Relaxed structures: R-3m RbHoSe2(0001) on Pnma MgB4(100)

2 cells of RbHoSe2(0001) on 1 of MgB4(100), with [11-20] along [010]; the film is strained by +4.8% and +2.2% in the plane and −3.0% along its normal. The learned potential PET-MAD placed the film on the substrate, for up to three pairs of terminations. DFT then relaxed up to 6 Å on each side of the interface, with the rest of the substrate held and the rest of the film rigid, and the same atoms of each slab alone.

The interface (64 B, 6 Ho, 16 Mg, 6 Rb and 12 Se atoms), relaxed in r2SCAN+rVV10:
104
Lattice="4.3772 0 0 0 7.3931 0 0 0 60.48" pbc="T T F"
B 1.09 2.844 7.836
Mg 1.097 6.394 7.834
B 0.278 4.248 7.866
B 1.903 4.247 7.866
B 1.095 1.242 8.326
B 3.278 5.044 8.299
B 2.45 0.55 9.084
B 4.116 0.55 9.086
Mg 3.281 2.72 9.052
B 3.282 6.383 9.374
Mg 1.096 4.648 10.135
B 1.093 1.083 10.151
B 0.253 6.909 10.459
B 1.933 6.908 10.457
B 1.094 2.531 11.019
B 3.281 6.222 11.232
B 2.449 3.225 11.743
B 4.116 3.225 11.743
Mg 3.283 1.026 12.244
B 3.283 4.789 12.202
Mg 1.094 6.367 12.731
B 1.094 2.604 12.773
B 0.254 4.16 13.218
B 1.934 4.16 13.218
B 1.094 1.126 13.694
B 3.283 4.823 14.015
B 2.443 0.464 14.491
B 4.123 0.464 14.491
B 3.283 6.301 14.935
Mg 3.283 2.671 14.978
B 1.094 1.092 15.507
Mg 1.094 4.722 15.465
B 0.254 6.929 15.951
B 1.934 6.929 15.951
B 1.094 2.57 16.428
B 3.283 6.267 16.748
B 2.443 3.233 17.225
B 4.123 3.233 17.225
Mg 3.283 1.026 17.711
B 3.283 4.789 17.669
B 1.094 2.604 18.241
Mg 1.094 6.367 18.198
B 0.254 4.16 18.685
B 1.934 4.16 18.685
B 1.094 1.126 19.161
B 3.283 4.823 19.482
B 2.443 0.464 19.958
B 4.123 0.464 19.958
Mg 3.283 2.671 20.445
B 3.283 6.301 20.403
Mg 1.094 4.722 20.932
B 1.094 1.092 20.974
B 0.254 6.929 21.419
B 1.934 6.929 21.419
B 1.094 2.57 21.895
B 3.283 6.267 22.216
B 2.443 3.233 22.692
B 4.123 3.233 22.692
B 3.283 4.789 23.136
Mg 3.283 1.026 23.179
B 1.094 2.625 23.716
Mg 1.094 6.365 23.735
B 0.258 4.172 24.162
B 1.93 4.172 24.162
B 1.094 1.175 24.664
B 3.283 4.848 24.921
B 2.437 0.478 25.436
B 4.129 0.478 25.436
Mg 3.281 2.667 25.776
B 3.283 6.325 25.797
B 1.094 1.049 26.496
Mg 1.093 4.663 26.652
B 0.261 6.88 26.837
B 1.927 6.88 26.837
B 3.283 6.139 27.582
B 1.094 2.323 27.699
B 3.282 4.474 27.93
B 2.496 3.043 28.058
B 4.069 3.043 28.055
Mg 3.28 0.904 28.638
Rb 1.094 5.256 29.948
Se 1.098 0.617 31.701
Se 3.284 4.199 32.035
Ho 3.285 6.735 33.33
Ho 1.096 3.001 33.396
Se 1.097 5.548 34.834
Se 3.285 1.756 34.874
Rb 1.097 0.599 37.215
Rb 3.285 4.296 37.215
Se 1.096 3.057 39.554
Se 3.285 6.754 39.554
Ho 3.285 1.831 41.047
Ho 1.097 5.528 41.047
Se 1.097 0.603 42.539
Se 3.286 4.3 42.539
Rb 1.097 3.063 44.877
Rb 3.285 6.76 44.877
Se 3.285 1.825 47.215
Se 1.096 5.521 47.215
Ho 1.094 0.624 48.745
Ho 3.282 4.273 48.728
Se 1.1 3.07 50.235
Se 3.285 6.777 50.251
Rb 1.098 5.543 52.315

The slab of Pnma MgB4(100) alone (64 B and 16 Mg atoms), relaxed in r2SCAN+rVV10:
80
Lattice="4.3772 0 0 0 7.3931 0 0 0 33.6" pbc="T T F"
B 1.09 2.844 6.665
B 0.278 4.248 6.695
B 1.903 4.247 6.695
Mg 1.097 6.394 6.663
B 3.278 5.044 7.128
B 1.095 1.242 7.155
B 2.45 0.55 7.913
B 4.116 0.55 7.915
Mg 3.281 2.72 7.881
B 3.282 6.383 8.204
B 1.093 1.083 8.98
Mg 1.096 4.648 8.964
B 0.253 6.909 9.289
B 1.933 6.908 9.287
B 1.094 2.531 9.848
B 3.281 6.222 10.061
B 2.449 3.225 10.573
B 4.116 3.225 10.572
B 3.283 4.789 11.031
Mg 3.283 1.026 11.073
B 1.094 2.604 11.603
Mg 1.094 6.367 11.56
B 0.254 4.16 12.047
B 1.934 4.16 12.047
B 1.094 1.126 12.523
B 3.283 4.823 12.844
B 2.443 0.464 13.32
B 4.123 0.464 13.32
Mg 3.283 2.671 13.807
B 3.283 6.301 13.764
B 1.094 1.092 14.336
Mg 1.094 4.722 14.294
B 0.254 6.929 14.781
B 1.934 6.929 14.781
B 1.094 2.57 15.257
B 3.283 6.267 15.578
B 2.443 3.233 16.054
B 4.123 3.233 16.054
Mg 3.283 1.026 16.541
B 3.283 4.789 16.498
Mg 1.094 6.367 17.028
B 1.094 2.604 17.07
B 0.254 4.16 17.514
B 1.934 4.16 17.514
B 1.094 1.126 17.991
B 3.283 4.823 18.311
B 2.443 0.464 18.788
B 4.123 0.464 18.788
B 3.283 6.301 19.232
Mg 3.283 2.671 19.274
B 1.094 1.092 19.804
Mg 1.094 4.722 19.761
B 0.254 6.929 20.248
B 1.934 6.929 20.248
B 1.094 2.57 20.724
B 3.283 6.267 21.045
B 2.443 3.233 21.521
B 4.123 3.233 21.521
Mg 3.283 1.026 22.008
B 3.283 4.789 21.966
B 1.094 2.63 22.558
Mg 1.094 6.336 22.693
B 0.256 4.181 22.972
B 1.932 4.181 22.972
B 1.094 1.198 23.535
B 3.283 4.866 23.717
B 2.44 0.498 24.313
B 4.125 0.498 24.313
B 3.283 6.298 24.623
Mg 3.28 2.816 24.657
B 1.094 1.048 25.382
B 0.261 6.842 25.648
B 1.928 6.842 25.648
B 3.283 6.111 26.433
B 1.094 2.334 26.558
Mg 1.094 4.894 26.593
Mg 3.284 0.943 27.013
B 2.481 3.078 27.035
B 4.084 3.078 27.034
B 3.283 4.498 27.024

The strained slab of R-3m RbHoSe2(0001) alone (6 Ho, 6 Rb and 12 Se atoms), relaxed in r2SCAN+rVV10:
24
Lattice="4.3772 0 0 0 7.3931 0 0 0 35.84" pbc="T T F"
Rb 1.099 5.553 6.731
Se 3.287 4.326 8.737
Se 1.098 0.643 8.752
Ho 1.098 3.079 10.228
Ho 3.288 6.835 10.245
Se 3.287 1.899 11.731
Se 1.098 5.57 11.72
Rb 1.098 0.676 14.095
Rb 3.287 4.373 14.095
Se 1.098 3.134 16.433
Se 3.287 6.831 16.433
Ho 3.287 1.909 17.926
Ho 1.099 5.605 17.926
Se 1.099 0.68 19.419
Se 3.288 4.377 19.419
Rb 1.098 3.141 21.757
Rb 3.287 6.837 21.757
Se 3.287 1.902 24.095
Se 1.098 5.599 24.095
Ho 1.096 0.701 25.625
Ho 3.284 4.35 25.608
Se 1.102 3.148 27.115
Se 3.287 6.854 27.131
Rb 1.1 5.62 29.195
